Relaxed structures: Zn0.5Cd0.5Se/Zn0.375Mg0.625Se on InP(001)

Each layer is strained to the substrate's lattice, and an alloy is one quasirandom cell.

A superlattice of the two layers (Cd12Mg15Se48Zn21), relaxed in r2SCAN:
96
Lattice="8.3226 0 0 0 8.3226 0 0 0 34.8443" pbc="T T T"
Zn 0.024 0.048 0.786
Cd 4.126 0.049 0.816
Cd 0.027 4.109 0.792
Cd 4.125 4.102 0.782
Se 6.361 0.122 2.223
Se 1.951 0.013 2.319
Se 6.235 4.05 2.353
Se 2.08 4.156 2.447
Zn 2.043 2.048 3.732
Zn 6.281 2.046 3.736
Zn 2.042 6.28 3.723
Cd 6.288 6.287 3.742
Se 4.158 1.959 5.014
Se 0.004 2.079 5.138
Se 4.04 6.353 5.132
Se 0.129 6.241 5.256
Zn 0.036 0.035 6.534
Zn 4.121 0.034 6.529
Zn 0.036 4.123 6.542
Cd 4.114 4.116 6.542
Se 6.24 0.003 7.806
Se 2.079 0.122 7.934
Se 6.357 4.162 7.938
Se 1.954 4.05 8.068
Zn 2.045 2.042 9.471
Cd 6.293 2.034 9.493
Cd 2.037 6.292 9.47
Cd 6.293 6.293 9.483
Se 4.044 2.078 10.88
Se 0.131 1.944 11.021
Se 4.161 6.233 11.016
Se 0.007 6.364 11.156
Cd 0.044 4.112 12.531
Zn 0.045 0.033 12.579
Cd 4.107 0.038 12.554
Cd 4.1 4.11 12.564
Se 6.341 0.124 13.965
Se 6.247 4.045 14.084
Se 1.976 8.316 14.117
Se 2.057 4.168 14.233
Zn 2.051 2.048 15.504
Zn 6.273 2.047 15.486
Zn 2.049 6.276 15.537
Cd 6.271 6.285 15.481
Se 4.168 2.061 16.795
Se 8.318 2.014 16.886
Se 4.063 6.254 16.946
Se 0.093 6.297 17.031
Mg 4.146 4.107 18.336
Zn 0.021 0.046 18.366
Mg 4.151 0.054 18.358
Mg 0.015 4.106 18.373
Se 2.023 0.074 19.796
Se 6.311 0.058 19.761
Se 6.233 4.095 19.821
Se 2.09 4.084 19.855
Zn 2.058 2.055 21.246
Zn 6.268 2.054 21.217
Mg 2.06 6.259 21.218
Mg 6.267 6.258 21.209
Se 4.171 2.017 22.561
Se 8.317 2.082 22.629
Se 4.166 6.301 22.64
Se 8.322 6.239 22.71
Zn 0.001 0.02 24.015
Zn 4.169 0.021 24.003
Mg 4.164 4.143 24.013
Zn 8.321 4.143 24.028
Se 2.087 0.009 25.36
Se 6.242 0.008 25.365
Se 2.022 4.158 25.43
Se 6.301 4.159 25.433
Mg 2.06 2.06 26.879
Mg 6.263 2.061 26.879
Mg 2.06 6.267 26.886
Mg 6.262 6.266 26.887
Se 4.162 2.095 28.323
Se 8.321 2.02 28.383
Se 4.163 6.234 28.357
Se 8.321 6.306 28.417
Mg 4.165 0.026 29.803
Zn 8.318 0.025 29.82
Mg 4.165 4.143 29.849
Mg 8.319 4.142 29.82
Se 2.024 0.039 31.22
Se 6.299 0.043 31.237
Se 2.06 4.119 31.31
Se 6.262 4.113 31.327
Zn 2.046 2.047 32.645
Zn 6.279 2.047 32.676
Mg 2.041 6.269 32.71
Mg 6.281 6.267 32.724
Se 4.147 2.061 33.954
Se 0.02 1.972 34.073
Se 4.156 6.248 34.108
Se 0.005 6.352 34.236
